Relaxed structures: amorphous Hf78Ta22 oxide

A learned potential made each cell by melting and quenching, and DFT then relaxed it at 0 K.

A cell of the glass, with its volume free (Hf25O70Ta8), relaxed in r2SCAN+rVV10:
103
Lattice="11.1029 0 0 0 11.1029 0 0 0 11.1029" pbc="T T T"
Hf 4.735 9.446 0.087
O 0.578 0.577 0.368
Hf 10.224 6.758 0.443
O 10.87 4.616 0.528
O 5.714 0.071 0.719
O 7.92 5.971 0.697
O 1.038 7.407 0.829
O 6.36 8.356 0.973
O 4.713 5.901 1.057
Hf 9.772 0.716 1.221
O 9.205 8.199 1.488
O 4.639 2.136 1.649
O 1.782 3.505 1.706
O 8.084 10.403 1.702
O 3.892 8.816 1.78
O 8.175 1.798 1.903
Hf 6.472 6.575 1.912
Ta 11.052 4.048 2.416
Hf 6.543 0.752 2.478
O 10.758 6.084 2.532
O 10.544 2.166 2.608
Ta 3.081 2.54 2.566
Ta 1.148 7.385 2.69
O 10.523 10.624 2.817
O 2.373 0.873 2.975
O 9.17 4.256 2.975
O 6.523 5.03 3.198
O 1.934 9.136 3.238
Hf 8.92 9.284 3.276
O 2.355 6.2 3.375
O 7.699 7.485 3.411
O 5.39 10.514 3.463
Ta 4 9.313 3.56
O 10.747 8.166 3.79
O 6.564 2.357 3.9
Hf 8.729 2.365 3.853
O 3.643 3.654 3.985
Hf 1.036 10.824 4.014
O 8.113 0.204 4.091
O 0.759 4.09 4.146
Hf 8.347 5.744 4.277
O 4.758 7.804 4.321
Hf 5.619 4.013 4.752
O 3.142 10.338 5.013
O 8.48 3.891 5.222
Hf 2.196 5 5.219
O 9.244 9.354 5.392
O 1.382 1.201 5.466
O 9.802 1.63 5.494
O 6.684 5.724 5.487
O 9.42 6.72 5.745
O 0.765 9.722 5.717
O 4.126 5.322 5.828
O 1.236 6.722 5.769
Ta 11.011 8.062 5.759
O 4.259 1.859 5.853
Hf 5.223 7.025 6.086
Hf 8.634 11.101 6.224
Ta 3.083 0.561 6.363
O 6.621 11.052 6.432
O 6.252 3.408 6.588
O 6.861 8.189 6.56
O 1.827 3.739 6.843
Hf 0.21 2.05 6.976
Hf 8.21 3.817 7.173
Hf 5.77 1.596 7.342
Hf 8.498 7.61 7.474
O 4.56 8.233 7.471
O 10.189 3.617 7.626
O 10.484 8.273 7.632
O 4.35 10.933 7.563
O 10.271 0.459 7.676
O 7.896 1.813 7.719
O 7.887 5.689 7.773
Hf 5.976 9.613 7.85
O 2.101 1.236 7.939
O 8.339 9.747 7.947
O 4.529 2.637 8.652
Hf 2.673 3.347 8.69
Hf 10.261 9.894 8.927
O 6.154 0.705 9.18
O 1.077 10.264 9.182
O 0.758 2.576 9.255
O 8.261 3.726 9.36
O 7.787 7.582 9.434
O 5.569 5.682 9.456
O 2.691 5.078 9.668
Hf 7.87 1.702 9.823
Hf 10.317 3.809 9.835
Hf 7.579 5.644 9.818
O 9.758 5.804 9.778
O 6.206 9.402 9.815
Ta 1.746 0.682 10.056
O 3.765 7.917 10.225
O 9.939 8.511 10.331
Ta 4.066 6.136 10.426
O 8.883 10.934 10.403
O 2.903 2.292 10.517
O 3.435 10.946 10.516
Hf 4.859 1.598 10.629
O 9.629 2.212 10.827
O 6.511 2.635 10.868
Hf 8.008 9.092 11.033

A cell of the glass, with its volume free (Hf26O67Ta6), relaxed in r2SCAN+rVV10:
99
Lattice="10.7138 0 0 0 10.7138 0 0 0 10.7138" pbc="T T T"
Hf 2.731 6.469 0.112
O 3.977 2.544 0.305
Hf 0.199 9.163 0.342
Hf 0.426 3.971 0.492
Hf 7.522 8.147 0.532
O 8.347 6.25 0.557
O 4.42 9.181 0.615
O 9.192 3.378 0.714
Hf 7.495 0.903 0.897
O 1.901 8.196 1.233
O 5.413 0.719 1.268
O 6.806 2.774 1.325
Ta 7.811 4.544 1.259
O 9.304 8.726 1.454
O 1.089 5.606 1.567
O 0.959 2.664 1.849
O 3.713 6.262 1.841
Ta 4.888 3.066 1.883
O 5.852 4.882 1.96
O 6.178 7.741 2.102
O 9.054 0.899 2.228
O 7.181 9.887 2.182
Ta 5.216 9.646 2.27
O 0.511 10.119 2.528
O 3.272 10.676 2.48
O 3.343 3.865 2.654
Ta 2.11 9.098 2.86
O 8.533 4.584 2.963
Hf 10.71 1.624 3.173
Hf 2.248 5.444 3.19
Ta 5.3 6.42 3.182
O 3.974 8.293 3.204
Hf 8.986 9.67 3.349
O 5.068 2.121 3.453
O 1.618 7.472 3.883
O 9.565 7.988 4.117
O 5.163 10.29 4.145
O 6.638 5.6 4.296
Hf 3.7 1.039 4.405
O 3.884 6.033 4.44
O 1.669 1.535 4.475
O 9.753 2.74 4.592
O 10.116 0.189 4.679
O 1.023 4.958 4.79
Hf 8.245 4.196 4.937
O 2.516 9.789 4.876
O 7.753 10.319 4.901
O 5.794 7.851 4.961
O 7.112 2.497 5.163
Hf 0.028 6.931 5.321
Hf 3.667 7.962 5.343
O 3.619 3.076 5.407
O 8.929 5.953 5.636
Hf 8.695 1.279 5.909
Hf 1.694 3.323 5.928
Hf 6.076 10.101 6.042
Hf 0.929 10.582 6.003
O 4.785 1.004 6.149
Hf 6.932 6.656 6.184
O 0.31 8.685 6.247
Hf 5.446 2.938 6.293
O 2.326 7.037 6.45
O 6.65 4.652 6.523
O 4.38 9.078 6.821
O 1.094 1.683 6.96
O 8.912 3.051 7.104
O 7.194 0.719 7.224
O 9.793 0.225 7.352
O 5.319 6.701 7.444
O 2.276 4.123 7.549
O 10.627 6.642 7.494
O 6.964 8.88 7.523
O 1.698 9.972 7.85
Hf 1.524 7.987 7.957
O 7.919 6.233 8.09
O 5.079 3.505 8.179
Hf 5.05 8.526 8.733
Hf 8.259 10.285 8.655
Hf 5.984 5.378 8.849
Hf 0.895 0.847 8.943
Ta 9.504 6.597 8.989
O 2.758 1.635 9.131
Hf 8.899 3.17 9.083
O 4.766 10.461 9.087
Hf 3.295 3.572 9.16
O 3.186 7.701 9.193
O 8.876 8.329 9.543
O 0.099 2.563 9.605
O 9.992 4.92 9.622
O 8.062 1.448 9.703
O 0.608 7.518 9.825
O 7.312 4.243 9.863
O 6.17 7.268 9.918
O 10.058 10.501 9.862
O 4.32 5.283 9.975
O 1.941 4.734 10.12
O 7.157 9.948 10.359
Hf 3.742 0.416 10.579
O 1.763 10.508 10.595

A cell of the glass, with its volume free (Hf25O65Ta6), relaxed in r2SCAN+rVV10:
96
Lattice="10.6548 0 0 0 10.6548 0 0 0 10.6548" pbc="T T T"
Hf 10.343 0.098 0.058
O 5.27 6.19 0.146
O 4.202 3.727 0.157
O 6.735 3.386 0.48
O 8.693 9.61 0.699
O 3.27 0.802 0.805
O 9.172 1.594 0.811
Hf 0.023 4.662 0.871
O 1.26 9.699 1.043
O 8.786 5.173 1.334
O 1.751 5.547 1.316
Hf 7.461 0.692 1.353
O 7.38 7.446 1.418
O 0.718 1.382 1.506
Hf 3.779 5.061 1.586
O 10.142 7.548 1.714
Ta 5.464 8.016 1.675
O 5.587 1.303 1.824
Hf 1.564 7.721 1.828
O 3.75 7.091 1.989
Ta 7.43 4.156 2.135
O 6.676 9.631 2.417
Hf 2.135 0.306 2.492
O 5.701 4.942 2.532
Hf 8.648 8.679 2.546
O 4.284 9.437 2.515
O 7.96 2.416 2.62
O 0.092 3.727 2.698
Ta 9.959 1.86 2.797
O 9.034 0.06 3.046
O 3.197 4.235 3.313
O 1.993 9.115 3.312
Ta 5.263 0.172 3.546
O 3.627 1.273 3.594
O 5.652 7.403 3.583
O 1.947 6.756 3.669
O 0.765 1.008 3.882
O 7.808 4.635 3.958
Hf 1.213 5.027 4.181
Hf 3.56 8.045 4.324
O 6.806 0.801 4.368
O 8.763 8.554 4.531
Hf 6.058 5.658 4.602
O 9.513 2.52 4.669
O 10.107 5.792 4.843
Hf 3.674 2.907 4.868
O 4.856 9.658 5.01
O 1.722 3.198 5.103
O 5.521 3.672 5.059
Hf 8.158 10.381 5.454
O 4.361 6.34 5.57
Hf 8.874 4.262 5.73
Hf 0.516 1.752 5.778
O 7.496 6.215 5.836
O 1.944 5.549 5.973
O 2.81 8.695 5.956
O 4.384 1.327 6.071
O 9.906 0.188 6.2
Hf 9.206 7.284 6.159
O 1.754 0.537 6.778
Hf 5.889 2.513 6.916
O 7.52 3.545 6.889
O 3.874 3.715 6.904
O 8.126 8.97 6.919
Hf 3.694 10.19 6.92
O 7.026 0.732 6.993
O 10.369 3.176 6.971
Ta 3.411 5.531 7.102
O 0.183 8.029 7.164
O 9.461 5.616 7.358
Hf 0.285 10 7.821
O 5.34 9.222 7.876
O 5.368 5.595 8.19
O 3.447 7.112 8.27
O 2.216 9.204 8.334
Hf 0.036 4.457 8.428
O 1.826 5.301 8.465
Hf 7.339 10.108 8.541
O 9.248 0.099 8.869
O 5.676 2.905 8.858
Hf 1.367 7.341 8.871
O 3.993 0.555 9
Hf 5.293 7.59 9.015
O 7.317 8.172 9.345
O 1.137 0.419 9.427
O 10.401 8.597 9.62
O 7.677 5.592 9.701
Ta 6.081 4.671 9.753
O 10.446 6.066 9.914
O 0.056 3.401 10.086
Hf 2.785 9.96 10.14
O 6.613 0.563 10.161
Hf 8.826 7.324 10.429
Hf 4.84 1.737 10.492
O 2.281 7.838 10.558
O 4.787 8.791 10.641
